Relaxed structures from a DFT study of interstitial H at the coincidence interface of Si-terminated CoSi2(111) with Ta-terminated WC-type TaN(0001)

They can include metastable forms and reference structures, such as a clean host or a free molecule. Learned potentials proposed many of the starting structures, and made any amorphous part.

A slab (Co35HN36Si70Ta48), relaxed in r2SCAN with the first 45 atoms held:
190
Lattice="9.3964 3.255 0 -7.5171 6.51 0 0 0 37.41" pbc="T T F"
N -0.974 2.744 13.722
N -3.788 3.32 13.722
N 6.529 3.841 13.749
N 0.934 4.908 13.749
N -1.882 5.469 13.722
N -4.71 6.039 13.749
N -0.03 0.044 13.817
N 4.682 1.687 13.768
N 1.865 2.205 13.768
N 3.722 4.386 13.768
N 2.799 7.108 13.817
N -0.016 7.635 13.817
Ta -1.312 1.146 15.223
Ta 0.571 3.227 15.17
Ta -2.215 3.844 15.227
Ta -5.002 4.412 15.223
Ta 5.255 4.995 15.17
Ta -0.329 5.974 15.223
Ta -3.073 6.565 15.17
Ta 1.574 0.55 15.258
Ta 6.261 2.263 15.258
Ta 3.423 2.759 15.314
Ta 2.434 5.465 15.258
Ta 1.544 8.184 15.473
Si -0.207 0.553 17.38
Si 5.188 3.728 17.352
Si 1.702 3.803 17.352
Si 3.328 7.006 17.38
Si -0.368 7.228 17.38
Si -4.138 7.257 17.352
Si -2.215 3.844 17.686
Co -0.345 2.753 17.779
Co 7.234 2.831 17.846
Co -5.937 5.933 17.846
Co -2.204 6.009 17.779
Co 1.456 6.023 17.846
Co 5.302 6.026 17.779
Co 3.423 2.759 18.279
Si 1.526 1.652 18.813
Si -0.294 4.922 18.784
Si 7.155 4.897 18.784
Si -4.108 4.968 18.784
Si 3.413 4.956 18.813
Si -2.187 8.18 18.813
Si 1.544 8.184 18.778
Ta 1.543 0.589 6.506
Ta -1.275 1.131 6.504
Ta 6.243 2.217 6.506
Ta 3.423 2.76 6.504
Ta 0.605 3.302 6.502
Ta -2.215 3.845 6.499
Ta -5.035 4.388 6.504
Ta 5.302 4.929 6.502
Ta 2.483 5.473 6.506
Ta -0.335 6.016 6.504
Ta -3.155 6.558 6.502
Ta 1.544 8.185 6.511
N -0.022 0.045 7.984
N 4.677 1.676 7.979
N 1.858 2.216 7.979
N -0.962 2.758 7.976
N -3.782 3.303 7.976
N 6.555 3.844 7.979
N 3.735 4.387 7.979
N 0.918 4.93 7.979
N -1.9 5.473 7.976
N -4.721 6.015 7.979
N 2.795 7.101 7.984
N -0.02 7.643 7.984
Ta 1.543 0.589 9.412
Ta -1.275 1.13 9.409
Ta 6.243 2.216 9.412
Ta 3.423 2.759 9.409
Ta 0.605 3.301 9.405
Ta -2.215 3.844 9.4
Ta -5.036 4.388 9.409
Ta 5.301 4.929 9.405
Ta 2.483 5.473 9.412
Ta -0.334 6.016 9.409
Ta -3.154 6.558 9.405
Ta 1.544 8.184 9.424
N -0.024 0.041 10.88
N 4.678 1.679 10.866
N 1.86 2.214 10.866
N -0.964 2.755 10.857
N -3.784 3.306 10.857
N 6.554 3.842 10.862
N 3.732 4.386 10.866
N 0.92 4.93 10.862
N -1.897 5.473 10.857
N -4.722 6.017 10.862
N 2.793 7.104 10.88
N -0.017 7.643 10.88
Ta 1.541 0.589 12.331
Ta -1.28 1.123 12.32
Ta 6.244 2.214 12.331
Ta 3.423 2.759 12.331
Ta 0.607 3.297 12.304
Ta -2.215 3.844 12.299
Ta -5.039 4.396 12.32
Ta 5.297 4.929 12.304
Ta 2.485 5.475 12.331
Ta -0.325 6.014 12.32
Ta -3.152 6.562 12.304
Ta 1.544 8.184 12.376
Si -0.339 2.749 20.259
Si 7.19 2.764 20.269
Si -5.971 6.006 20.268
Si -2.202 6.015 20.259
Si 1.539 6.018 20.268
Si 5.298 6.024 20.259
Si 3.424 2.759 20.471
Co -4.084 4.933 21.031
Co -0.335 4.92 21.031
Co 7.176 4.935 21.032
Co 1.545 8.184 21.036
Co 1.509 1.653 21.07
Co 3.424 4.969 21.07
Co -2.179 8.165 21.07
Si -0.363 0.578 21.844
Si -2.213 3.844 21.833
Si 1.538 3.845 21.843
Si 5.309 3.849 21.844
Si -4.091 7.091 21.843
Si -0.31 7.08 21.84
Si 3.43 7.129 21.84
Si 1.542 1.67 23.379
Si -4.087 4.932 23.354
Si -0.33 4.926 23.355
Si 3.428 4.934 23.379
Si 7.182 4.932 23.356
Si -2.206 8.182 23.381
Si 1.548 8.185 23.359
Co -0.343 0.586 24.134
Co -2.21 3.846 24.126
Co 1.548 3.841 24.132
Co 5.307 3.843 24.134
Co -4.091 7.097 24.132
Co -0.326 7.093 24.128
Co 3.431 7.107 24.127
Si -0.335 2.757 24.884
Si 3.426 2.756 24.9
Si 7.181 2.752 24.897
Si -5.974 6.016 24.887
Si -2.21 6.012 24.89
Si 1.553 6.012 24.882
Si 5.307 6.016 24.883
Si -0.34 0.581 26.441
Si 1.557 3.833 26.438
Si 5.308 3.841 26.437
Si -2.206 3.851 26.436
Si -4.09 7.096 26.436
Si -0.325 7.092 26.432
Si 3.433 7.098 26.431
Co 3.438 2.75 27.202
Co 7.176 2.745 27.201
Co -0.331 2.754 27.185
Co -5.972 6.011 27.185
Co -2.207 6.023 27.195
Co 1.558 6.006 27.177
Co 5.313 6.015 27.184
Si 1.552 1.668 27.977
Si -4.087 4.93 27.971
Si -0.324 4.925 27.968
Si 3.438 4.921 27.973
Si 7.188 4.922 27.974
Si -2.213 8.181 28.015
Si 1.549 8.174 27.972
Si 3.443 2.748 29.506
Si 7.188 2.749 29.494
Si -0.331 2.759 29.489
Si -5.976 6.007 29.484
Si -2.206 6.015 29.489
Si 1.57 5.999 29.467
Si 5.308 6.02 29.486
Co 1.547 1.674 30.263
Co -4.08 4.932 30.261
Co -0.329 4.935 30.256
Co 3.431 4.926 30.262
Co 7.189 4.915 30.265
Co 1.543 8.169 30.262
Co -2.208 8.178 30.372
Si -0.323 0.579 30.912
Si -2.205 3.835 30.907
Si 1.545 3.845 30.915
Si 5.302 3.882 30.912
Si -4.133 7.081 30.909
Si -0.29 7.071 30.923
Si 3.433 7.1 30.922
H -1.583 7.812 31.787

A slab (Co35HN36Si70Ta48), relaxed in r2SCAN with the first 45 atoms held:
190
Lattice="9.3964 3.255 0 -7.5171 6.51 0 0 0 37.41" pbc="T T F"
N -0.974 2.744 13.722
N -3.788 3.32 13.722
N 6.529 3.841 13.749
N 0.934 4.908 13.749
N -1.882 5.469 13.722
N -4.71 6.039 13.749
N -0.03 0.044 13.817
N 4.682 1.687 13.768
N 1.865 2.205 13.768
N 3.722 4.386 13.768
N 2.799 7.108 13.817
N -0.016 7.635 13.817
Ta -1.312 1.146 15.223
Ta 0.571 3.227 15.17
Ta -2.215 3.844 15.227
Ta -5.002 4.412 15.223
Ta 5.255 4.995 15.17
Ta -0.329 5.974 15.223
Ta -3.073 6.565 15.17
Ta 1.574 0.55 15.258
Ta 6.261 2.263 15.258
Ta 3.423 2.759 15.314
Ta 2.434 5.465 15.258
Ta 1.544 8.184 15.473
Si -0.207 0.553 17.38
Si 5.188 3.728 17.352
Si 1.702 3.803 17.352
Si 3.328 7.006 17.38
Si -0.368 7.228 17.38
Si -4.138 7.257 17.352
Si -2.215 3.844 17.686
Co -0.345 2.753 17.779
Co 7.234 2.831 17.846
Co -5.937 5.933 17.846
Co -2.204 6.009 17.779
Co 1.456 6.023 17.846
Co 5.302 6.026 17.779
Co 3.423 2.759 18.279
Si 1.526 1.652 18.813
Si -0.294 4.922 18.784
Si 7.155 4.897 18.784
Si -4.108 4.968 18.784
Si 3.413 4.956 18.813
Si -2.187 8.18 18.813
Si 1.544 8.184 18.778
H -4.722 6.013 5.383
Ta 1.525 0.605 6.51
Ta -1.272 1.13 6.503
Ta 6.241 2.214 6.504
Ta 3.424 2.767 6.503
Ta 0.605 3.3 6.501
Ta -2.209 3.84 6.499
Ta -5.04 4.364 6.508
Ta 5.301 4.931 6.501
Ta 2.485 5.474 6.505
Ta -0.337 6.016 6.503
Ta -3.132 6.566 6.506
Ta 1.538 8.182 6.51
N -0.026 0.047 7.982
N 4.68 1.678 7.978
N 1.855 2.22 7.978
N -0.963 2.759 7.975
N -3.782 3.298 7.975
N 6.555 3.843 7.979
N 3.735 4.386 7.979
N 0.918 4.93 7.979
N -1.896 5.473 7.975
N -4.721 6.015 7.968
N 2.793 7.097 7.983
N -0.019 7.644 7.983
Ta 1.543 0.589 9.411
Ta -1.276 1.13 9.41
Ta 6.244 2.216 9.413
Ta 3.423 2.759 9.41
Ta 0.604 3.301 9.405
Ta -2.216 3.845 9.401
Ta -5.036 4.388 9.408
Ta 5.301 4.928 9.406
Ta 2.483 5.472 9.413
Ta -0.333 6.016 9.41
Ta -3.154 6.558 9.403
Ta 1.545 8.185 9.424
N -0.023 0.042 10.879
N 4.677 1.678 10.865
N 1.86 2.213 10.865
N -0.964 2.755 10.857
N -3.784 3.306 10.857
N 6.554 3.842 10.862
N 3.732 4.385 10.866
N 0.92 4.93 10.862
N -1.897 5.473 10.857
N -4.722 6.017 10.86
N 2.793 7.104 10.879
N -0.016 7.644 10.88
Ta 1.541 0.589 12.331
Ta -1.28 1.123 12.321
Ta 6.244 2.214 12.331
Ta 3.423 2.759 12.331
Ta 0.607 3.297 12.304
Ta -2.215 3.844 12.299
Ta -5.038 4.396 12.32
Ta 5.297 4.929 12.305
Ta 2.485 5.475 12.331
Ta -0.325 6.014 12.321
Ta -3.152 6.562 12.304
Ta 1.544 8.184 12.376
Si -0.34 2.752 20.258
Si 7.189 2.766 20.268
Si -5.973 6.009 20.267
Si -2.203 6.017 20.258
Si 1.537 6.02 20.268
Si 5.296 6.026 20.259
Si 3.424 2.763 20.47
Co -4.086 4.936 21.031
Co -0.337 4.924 21.031
Co 7.175 4.937 21.03
Co 1.544 8.187 21.036
Co 1.509 1.657 21.069
Co 3.422 4.974 21.07
Co -2.179 8.167 21.069
Si -0.363 0.581 21.842
Si -2.215 3.847 21.831
Si 1.536 3.85 21.842
Si 5.308 3.852 21.842
Si -4.093 7.095 21.842
Si -0.312 7.084 21.842
Si 3.428 7.132 21.843
Si 1.54 1.678 23.377
Si -4.091 4.937 23.352
Si -0.334 4.933 23.353
Si 3.424 4.942 23.377
Si 7.18 4.937 23.353
Si -2.209 8.188 23.377
Si 1.545 8.191 23.358
Co -0.344 0.594 24.132
Co -2.214 3.85 24.124
Co 1.544 3.85 24.131
Co 5.303 3.85 24.131
Co -4.093 7.105 24.131
Co -0.329 7.099 24.131
Co 3.427 7.114 24.132
Si -0.338 2.765 24.88
Si 3.423 2.764 24.889
Si 7.179 2.76 24.885
Si -5.976 6.024 24.886
Si -2.214 6.017 24.88
Si 1.549 6.019 24.885
Si 5.303 6.021 24.881
Si -0.337 0.594 26.437
Si -2.213 3.85 26.433
Si 1.546 3.85 26.435
Si 5.303 3.849 26.435
Si -4.093 7.106 26.434
Si -0.332 7.102 26.436
Si 3.426 7.108 26.436
Co -0.334 2.765 27.183
Co 3.424 2.765 27.189
Co 7.182 2.761 27.186
Co -5.974 6.023 27.187
Co -2.214 6.02 27.183
Co 1.549 6.02 27.186
Co 5.304 6.02 27.183
Si 1.546 1.68 27.973
Si -4.093 4.934 27.967
Si -0.332 4.933 27.966
Si 3.427 4.932 27.973
Si 7.183 4.931 27.966
Si -2.214 8.187 27.973
Si 1.546 8.188 27.972
Si -0.333 2.765 29.487
Si 3.424 2.765 29.49
Si 7.182 2.764 29.489
Si -5.973 6.021 29.489
Si -2.214 6.021 29.487
Si 1.546 6.02 29.489
Si 5.303 6.019 29.488
Co 1.544 1.679 30.259
Co -4.092 4.934 30.252
Co -0.334 4.934 30.251
Co 3.425 4.935 30.26
Co 7.183 4.934 30.252
Co -2.213 8.188 30.259
Co 1.545 8.189 30.257
Si -0.335 0.593 30.911
Si -2.213 3.848 30.906
Si 1.545 3.85 30.911
Si 5.304 3.849 30.911
Si -4.093 7.103 30.911
Si -0.334 7.103 30.91
Si 3.425 7.105 30.911
